Relaxed structures: I-42d AgAlTe2(110) on P4mm BaTiO3(210)

2 cells of AgAlTe2(110) on 3 of BaTiO3(210), with [1-10] along [1-20]; the film is strained by +0.7% and −0.8% in the plane and +0.0% along its normal. The learned potential PET-MAD placed the film on the substrate, for up to three pairs of terminations. DFT then relaxed up to 6 Å on each side of the interface, with the rest of the substrate held and the rest of the film rigid, and the same atoms of each slab alone.

The interface (18 Ag, 18 Al, 33 Ba, 99 O, 36 Te and 33 Ti atoms), relaxed in r2SCAN+rVV10:
237
Lattice="0 8.891 0 -12.1137 0 0 0 0 53.76" pbc="T T F"
O -10.15 1.147 7.226
O -6.112 1.147 7.226
O -2.075 1.147 7.226
Ba -8.103 5.435 7.359
Ba -4.065 5.435 7.359
Ba -0.027 5.435 7.359
O -8.145 2.899 8.014
O -4.107 2.899 8.014
O -0.069 2.899 8.014
O -10.139 7.042 8.08
O -6.101 7.042 8.08
O -2.063 7.042 8.08
Ti -10.059 2.573 8.203
Ti -6.021 2.573 8.203
Ti -1.983 2.573 8.203
Ba -12.102 0.02 8.658
Ba -8.064 0.02 8.658
Ba -4.026 0.02 8.658
O -10.158 4.552 8.813
O -6.12 4.552 8.813
O -2.083 4.552 8.813
Ti -10.067 6.312 9.79
O -8.152 6.265 9.821
Ti -6.029 6.312 9.79
O -4.114 6.265 9.821
Ti -1.991 6.312 9.79
O -0.076 6.265 9.821
O -10.14 1.81 9.865
O -6.102 1.81 9.865
O -2.064 1.81 9.865
O -10.159 8.04 10.708
O -6.122 8.04 10.708
O -2.084 8.04 10.708
Ba -12.105 3.605 10.76
Ba -8.067 3.605 10.76
Ba -4.029 3.605 10.76
Ti -9.999 0.859 11.626
O -8.175 0.886 11.588
Ti -5.961 0.859 11.626
O -4.137 0.886 11.588
Ti -1.923 0.859 11.626
O -0.099 0.886 11.588
O -10.143 5.321 11.627
O -6.105 5.321 11.627
O -2.067 5.321 11.627
O -10.139 2.667 12.497
O -6.101 2.667 12.497
O -2.063 2.667 12.497
Ba -12.101 7.113 12.497
Ba -8.063 7.113 12.497
Ba -4.025 7.113 12.497
O -10.139 0 13.386
O -6.101 0 13.386
O -2.063 0 13.386
Ti -10.026 4.446 13.386
O -8.161 4.446 13.386
Ti -5.989 4.446 13.386
O -4.123 4.446 13.386
Ti -1.951 4.446 13.386
O -0.085 4.446 13.386
Ba -12.101 1.778 14.275
Ba -8.063 1.778 14.275
Ba -4.025 1.778 14.275
O -10.139 6.224 14.275
O -6.101 6.224 14.275
O -2.063 6.224 14.275
O -10.139 3.556 15.164
O -6.101 3.556 15.164
O -2.063 3.556 15.164
Ti -10.026 8.002 15.164
O -8.161 8.002 15.164
Ti -5.989 8.002 15.164
O -4.123 8.002 15.164
Ti -1.951 8.002 15.164
O -0.085 8.002 15.164
O -10.139 0.889 16.053
O -6.101 0.889 16.053
O -2.063 0.889 16.053
Ba -12.101 5.335 16.053
Ba -8.063 5.335 16.053
Ba -4.025 5.335 16.053
Ti -10.026 2.667 16.942
O -8.161 2.667 16.942
Ti -5.989 2.667 16.942
O -4.123 2.667 16.942
Ti -1.951 2.667 16.942
O -0.085 2.667 16.942
O -10.139 7.113 16.942
O -6.101 7.113 16.942
O -2.063 7.113 16.942
Ba -12.101 0 17.831
Ba -8.063 0 17.831
Ba -4.025 0 17.831
O -10.139 4.446 17.831
O -6.101 4.446 17.831
O -2.063 4.446 17.831
O -10.139 1.778 18.72
O -6.101 1.778 18.72
O -2.063 1.778 18.72
Ti -10.026 6.224 18.72
O -8.161 6.224 18.72
Ti -5.989 6.224 18.72
O -4.123 6.224 18.72
Ti -1.951 6.224 18.72
O -0.085 6.224 18.72
Ba -12.101 3.556 19.61
Ba -8.063 3.556 19.61
Ba -4.025 3.556 19.61
O -10.139 8.002 19.61
O -6.101 8.002 19.61
O -2.063 8.002 19.61
Ti -10.026 0.889 20.499
O -8.161 0.889 20.499
Ti -5.989 0.889 20.499
O -4.123 0.889 20.499
Ti -1.951 0.889 20.499
O -0.085 0.889 20.499
O -10.139 5.335 20.499
O -6.101 5.335 20.499
O -2.063 5.335 20.499
O -10.135 2.699 21.43
O -2.071 2.706 21.397
Ba -8.062 7.157 21.401
Ba -3.995 7.178 21.436
Ba -0.019 7.155 21.443
O -6.13 2.709 21.458
O -10.131 0.016 22.238
O -6.121 0.043 22.173
O -2.073 0.074 22.204
Ti -5.987 4.544 22.155
Ti -1.933 4.494 22.25
O -8.159 4.433 22.347
O -4.166 4.416 22.341
O -0.071 4.427 22.337
Ti -10.011 4.492 22.253
Ba -8.078 1.722 23.075
Ba -0.01 1.676 23.062
Ba -4.088 1.714 23.179
O -6.147 6.125 23.159
O -10.162 6.194 23.226
O -2.078 6.162 23.159
O -8.186 7.931 23.955
O -4.126 7.97 23.995
O -2.089 3.546 24.135
Ti -9.967 7.944 24.139
O -0.119 7.98 24.057
O -10.025 3.591 24.213
Ti -5.985 7.887 24.215
Ti -1.995 7.975 24.297
O -10.101 0.917 24.831
O -5.952 3.455 24.819
O -6.306 0.825 24.888
O -2.159 0.907 24.971
Ba -0.034 5.48 25.012
Ba -4.008 5.348 25.055
Ba -8 5.348 25.186
Ti -10.154 2.476 25.643
Ti -1.724 2.533 25.608
O -12.045 2.762 25.725
O -6.096 6.981 25.667
O -2.119 7.037 25.782
O -9.939 7.185 25.9
Ti -6.498 2.207 25.963
O -8.29 2.636 26.194
O -2.694 3.388 26.868
Al -10.078 7.212 27.657
Ag -3.387 7.456 27.788
Te -4.945 0.924 27.901
Te -11.478 0.518 28.014
Te -11.06 4.896 28.127
Al -3.565 3.066 28.348
Te -5.173 5.125 28.254
Ag -9.723 2.532 28.602
Te -8.246 7.442 29.757
Ag -6.468 0.623 30.196
Al -6.747 5.365 30.298
Te -2.08 7.497 30.31
Al -0.548 0.745 30.36
Te -1.996 2.924 30.416
Ag -0.481 5.25 30.423
Te -7.928 3.018 30.557
Ag -9.424 7.453 32.309
Te -5.169 5.375 32.418
Te -11.094 0.794 32.46
Al -3.547 7.427 32.51
Te -5.091 0.654 32.606
Al -9.628 2.964 32.552
Ag -3.703 3.04 32.608
Te -11.031 5.167 32.688
Te -8.105 2.889 34.675
Te -2.049 7.335 34.675
Al -6.586 0.754 34.769
Ag -0.531 0.762 34.773
Ag -6.588 5.207 34.773
Al -0.529 5.2 34.769
Te -2.061 3.071 34.854
Te -8.118 7.517 34.854
Te -5.087 0.845 36.924
Te -11.144 5.291 36.924
Ag -9.615 2.98 37.002
Al -3.558 2.977 37.009
Al -9.615 7.423 37.009
Ag -3.558 7.425 37.002
Te -11.137 0.665 37.102
Te -5.08 5.11 37.102
Te -2.049 2.889 39.157
Te -8.105 7.335 39.157
Ag -6.588 0.762 39.255
Al -0.529 0.754 39.252
Te -8.118 3.071 39.336
Al -6.586 5.2 39.252
Ag -0.531 5.207 39.255
Te -2.061 7.517 39.336
Te -11.144 0.845 41.406
Te -5.087 5.291 41.406
Al -9.615 2.977 41.492
Ag -3.558 2.98 41.485
Ag -9.615 7.425 41.485
Al -3.558 7.423 41.492
Te -5.08 0.665 41.585
Te -11.137 5.11 41.585
Te -8.033 2.918 43.568
Te -1.976 7.363 43.568
Al -6.652 0.688 43.715
Al -0.596 5.134 43.715
Te -1.989 2.9 43.805
Te -8.046 7.346 43.805
Ag -0.11 0.614 43.997
Ag -6.167 5.059 43.997
Ag -10.175 2.786 45.268
Al -4.119 3.126 45.279
Ag -4.119 7.231 45.268
Al -10.176 7.572 45.279
Te -5.239 0.859 45.893
Te -11.296 5.304 45.893
Te -11.169 0.601 46.546
Te -5.112 5.046 46.546

The strained slab of I-42d AgAlTe2(110) alone (18 Ag, 18 Al and 36 Te atoms), relaxed in r2SCAN+rVV10:
72
Lattice="0 8.891 0 -12.1137 0 0 0 0 33.6" pbc="T T F"
Te -5.111 0.9 7.274
Te -11.169 5.345 7.274
Te -11.298 0.665 7.904
Te -5.24 5.111 7.904
Al -4.126 2.837 8.527
Ag -10.187 3.167 8.54
Al -10.184 7.281 8.527
Ag -4.13 7.614 8.541
Ag -6.176 0.875 9.803
Ag -0.118 5.322 9.804
Te -1.992 3.063 9.994
Te -8.049 7.508 9.993
Al -0.603 0.823 10.084
Al -6.66 5.268 10.083
Te -8.043 3.032 10.227
Te -1.987 7.478 10.227
Te -11.174 0.87 12.232
Te -5.117 5.315 12.232
Al -9.604 2.968 12.331
Ag -3.562 3.013 12.302
Al -3.548 7.413 12.331
Ag -9.618 7.459 12.301
Te -5.07 0.67 12.389
Te -11.127 5.116 12.389
Te -8.103 2.902 14.471
Te -2.046 7.348 14.471
Al -6.583 0.767 14.565
Ag -0.528 0.775 14.569
Ag -6.585 5.221 14.569
Al -0.526 5.213 14.565
Te -2.058 3.085 14.65
Te -8.115 7.53 14.65
Te -5.084 0.859 16.72
Te -11.141 5.304 16.72
Ag -9.612 2.993 16.798
Al -3.555 2.991 16.805
Al -9.612 7.436 16.805
Ag -3.555 7.439 16.798
Te -11.134 0.678 16.898
Te -5.077 5.124 16.898
Al -0.526 0.767 19.048
Te -2.046 2.902 18.953
Al -6.583 5.213 19.048
Te -8.103 7.348 18.953
Ag -6.585 0.775 19.052
Te -8.115 3.085 19.133
Ag -0.528 5.221 19.052
Te -2.058 7.53 19.133
Te -11.141 0.859 21.203
Te -5.084 5.304 21.203
Al -9.612 2.991 21.288
Ag -3.555 2.993 21.281
Ag -9.612 7.439 21.281
Al -3.555 7.436 21.288
Te -5.077 0.678 21.381
Te -11.134 5.124 21.381
Te -8.03 2.931 23.364
Te -1.974 7.376 23.364
Al -6.649 0.701 23.512
Al -0.593 5.147 23.512
Te -1.986 2.913 23.601
Te -8.043 7.359 23.601
Ag -0.107 0.627 23.793
Ag -6.164 5.073 23.793
Ag -10.172 2.799 25.065
Al -4.116 3.139 25.076
Ag -4.116 7.245 25.065
Al -10.173 7.585 25.076
Te -5.236 0.872 25.689
Te -11.293 5.318 25.689
Te -11.166 0.614 26.342
Te -5.109 5.06 26.342

The interface (18 Ag, 18 Al, 33 Ba, 99 O, 36 Te and 33 Ti atoms), relaxed in r2SCAN+rVV10:
237
Lattice="0 8.891 0 -12.1137 0 0 0 0 53.76" pbc="T T F"
O -8.236 2.6 7.011
O -4.198 2.6 7.011
O -0.16 2.6 7.011
Ti -10.056 2.871 7.443
Ti -6.018 2.871 7.443
Ti -1.98 2.871 7.443
O -10.118 7.292 7.455
O -6.081 7.292 7.455
O -2.043 7.292 7.455
Ba -8.084 8.812 8.092
Ba -4.046 8.812 8.092
Ba -0.008 8.812 8.092
O -10.139 4.438 8.19
O -6.101 4.438 8.19
O -2.063 4.438 8.19
O -10.162 1.781 8.845
O -6.124 1.781 8.845
O -2.086 1.781 8.845
Ti -10.031 6.333 8.899
Ti -5.993 6.333 8.899
Ti -1.955 6.333 8.899
O -8.168 6.262 9.125
O -4.13 6.262 9.125
O -0.092 6.262 9.125
Ba -12.109 3.646 10.032
Ba -8.071 3.646 10.032
Ba -4.033 3.646 10.032
O -10.164 8.058 10.002
O -6.126 8.058 10.002
O -2.088 8.058 10.002
O -8.183 0.906 10.795
O -4.145 0.906 10.795
O -0.107 0.906 10.795
Ti -10.019 0.82 10.933
Ti -5.981 0.82 10.933
Ti -1.944 0.82 10.933
O -10.146 5.273 10.946
O -6.108 5.273 10.946
O -2.07 5.273 10.946
O -10.153 2.625 11.718
O -6.115 2.625 11.718
O -2.077 2.625 11.718
Ba -12.102 7.054 11.714
Ba -8.065 7.054 11.714
Ba -4.027 7.054 11.714
O -10.139 0 12.646
O -6.101 0 12.646
O -2.063 0 12.646
Ti -10.026 4.446 12.646
O -8.161 4.446 12.646
Ti -5.989 4.446 12.646
O -4.123 4.446 12.646
Ti -1.951 4.446 12.646
O -0.085 4.446 12.646
Ba -12.101 1.778 13.535
Ba -8.063 1.778 13.535
Ba -4.025 1.778 13.535
O -10.139 6.224 13.535
O -6.101 6.224 13.535
O -2.063 6.224 13.535
O -10.139 3.556 14.424
O -6.101 3.556 14.424
O -2.063 3.556 14.424
Ti -10.026 8.002 14.424
O -8.161 8.002 14.424
Ti -5.989 8.002 14.424
O -4.123 8.002 14.424
Ti -1.951 8.002 14.424
O -0.085 8.002 14.424
O -10.139 0.889 15.313
O -6.101 0.889 15.313
O -2.063 0.889 15.313
Ba -12.101 5.335 15.313
Ba -8.063 5.335 15.313
Ba -4.025 5.335 15.313
Ti -10.026 2.667 16.203
O -8.161 2.667 16.203
Ti -5.989 2.667 16.203
O -4.123 2.667 16.203
Ti -1.951 2.667 16.203
O -0.085 2.667 16.203
O -10.139 7.113 16.203
O -6.101 7.113 16.203
O -2.063 7.113 16.203
Ba -12.101 0 17.092
Ba -8.063 0 17.092
Ba -4.025 0 17.092
O -10.139 4.446 17.092
O -6.101 4.446 17.092
O -2.063 4.446 17.092
O -10.139 1.778 17.981
O -6.101 1.778 17.981
O -2.063 1.778 17.981
Ti -10.026 6.224 17.981
O -8.161 6.224 17.981
Ti -5.989 6.224 17.981
O -4.123 6.224 17.981
Ti -1.951 6.224 17.981
O -0.085 6.224 17.981
Ba -12.101 3.556 18.87
Ba -8.063 3.556 18.87
Ba -4.025 3.556 18.87
O -10.139 8.002 18.87
O -6.101 8.002 18.87
O -2.063 8.002 18.87
Ti -10.026 0.889 19.759
O -8.161 0.889 19.759
Ti -5.989 0.889 19.759
O -4.123 0.889 19.759
Ti -1.951 0.889 19.759
O -0.085 0.889 19.759
O -10.139 5.335 19.759
O -6.101 5.335 19.759
O -2.063 5.335 19.759
O -10.136 2.684 20.633
O -2.076 2.688 20.641
O -6.106 2.703 20.684
Ba -12.105 7.135 20.664
Ba -8.078 7.14 20.661
Ba -4.015 7.136 20.665
O -10.144 0.034 21.499
O -2.075 0.036 21.503
O -6.1 0.056 21.515
Ti -10.001 4.481 21.514
Ti -5.976 4.468 21.491
Ti -1.925 4.481 21.51
O -8.158 4.45 21.58
O -4.153 4.447 21.585
O -0.101 4.455 21.557
Ba -12.107 1.739 22.383
Ba -8.084 1.742 22.4
Ba -4.019 1.733 22.4
O -10.148 6.19 22.411
O -6.117 6.217 22.413
O -2.099 6.183 22.44
O -10.164 3.535 23.277
O -2.054 3.517 23.306
Ti -6.021 7.855 23.337
O -8.138 7.981 23.294
O -4.128 7.981 23.313
O -0.087 7.995 23.305
O -6.102 3.636 23.44
Ti -1.983 7.95 23.383
Ti -10.074 7.953 23.358
O -10.162 0.783 24.301
O -2.134 0.802 24.315
O -6.108 0.87 24.4
Ba -12.092 5.327 24.387
Ba -8.136 5.321 24.44
Ba -3.954 5.315 24.447
Ti -10.065 2.739 24.946
O -8.175 2.519 25.038
Ti -6.005 2.657 24.963
Ti -1.938 2.719 24.956
O -6.089 7.133 25.017
O -10.166 7.156 24.993
O -2.053 7.176 25.036
O -0.089 2.385 25.071
O -4.138 2.558 25.105
Ba -8.114 8.758 25.812
O -10.292 4.141 25.934
Ba -4.06 8.782 25.904
Ba -0.003 8.781 25.91
O -1.955 4.197 25.956
O -6.236 3.77 26.503
Al -7.009 4.032 28.011
Ag -0.829 4.348 28.03
Te -8.648 6.039 28.04
Te -2.221 1.907 28.169
Te -8.675 1.919 28.482
Te -2.504 6.596 28.49
Ag -7.699 8.256 29.255
Al -1.609 8.793 29.572
Te -5.454 3.951 30.253
Ag -3.726 1.695 30.455
Te -11.343 8.51 30.538
Te -11.566 4.062 30.571
Ag -9.68 6.14 30.56
Al -4.023 6.104 30.567
Al -10.053 1.929 30.669
Te -5.405 8.372 30.724
Ag -6.836 4.101 32.646
Te -2.496 6.173 32.72
Ag -0.948 8.481 32.725
Te -8.474 1.847 32.769
Al -0.883 4.109 32.769
Al -6.981 8.585 32.825
Te -2.41 1.96 32.914
Te -8.41 6.393 32.963
Al -3.956 1.867 35.049
Te -11.533 4.177 34.955
Al -10.013 6.312 35.049
Te -5.476 8.623 34.955
Ag -10.015 1.859 35.053
Te -5.489 3.995 35.134
Ag -3.958 6.305 35.053
Te -11.545 8.441 35.134
Te -2.457 1.776 37.204
Te -8.514 6.221 37.204
Al -6.985 4.089 37.289
Ag -0.929 4.087 37.282
Ag -6.985 8.532 37.282
Al -0.928 8.535 37.289
Te -8.508 1.956 37.382
Te -2.451 6.402 37.382
Te -5.476 4.177 39.437
Te -11.533 8.623 39.437
Al -10.013 1.867 39.532
Ag -3.958 1.859 39.535
Ag -10.015 6.305 39.535
Al -3.956 6.312 39.532
Te -11.545 3.995 39.616
Te -5.489 8.441 39.616
Te -8.514 1.776 41.686
Te -2.457 6.221 41.686
Ag -6.985 4.087 41.765
Al -0.928 4.089 41.772
Al -6.985 8.535 41.772
Ag -0.929 8.532 41.765
Te -2.451 1.956 41.865
Te -8.508 6.402 41.865
Te -11.46 4.149 43.848
Te -5.404 8.594 43.848
Al -4.023 1.933 43.995
Al -10.08 6.378 43.995
Te -5.417 4.166 44.085
Te -11.473 8.612 44.085
Ag -9.594 2.007 44.277
Ag -3.537 6.453 44.277
Ag -1.489 4.281 45.548
Ag -7.546 8.726 45.548
Al -7.546 3.94 45.559
Al -1.49 8.386 45.559
Te -2.609 1.762 46.173
Te -8.666 6.208 46.173
Te -8.539 2.02 46.826
Te -2.482 6.466 46.826
